Relaxed point defects in LaNi4Sn2 (I4/mcm)

Each is one defect in a periodic cell, named by the atoms that it adds and removes. Nearby atoms may have rearranged, and its site needn't be the most stable one. Unless it was free, the lattice is the bulk crystal's, which may come from another functional.

One interstitial C atom (CLa2Ni8Sn4), relaxed in r2SCAN with the lattice free:
15
Lattice="-7.9062 -7.9062 0.0001 11.8593 11.8592 -3.9353 15.8124 7.9062 -0.0002" pbc="T T T"
Sn 14.576 10.611 -3.894
Sn 17.047 13.081 -3.894
Ni 6.835 5.01 -2.698
Ni 16.882 10.776 -2.698
Ni 10.662 6.696 -2.574
Ni 13.055 9.09 -2.574
La -0.001 -0.013 -1.969
La 3.953 3.94 -1.969
C 11.859 7.893 -1.969
Ni 2.756 1.184 -1.363
Ni 13.055 6.696 -1.363
Ni 6.835 2.869 -1.239
Ni 8.976 5.01 -1.239
Sn -1.236 -2.731 -0.043
Sn 9.141 2.705 -0.043
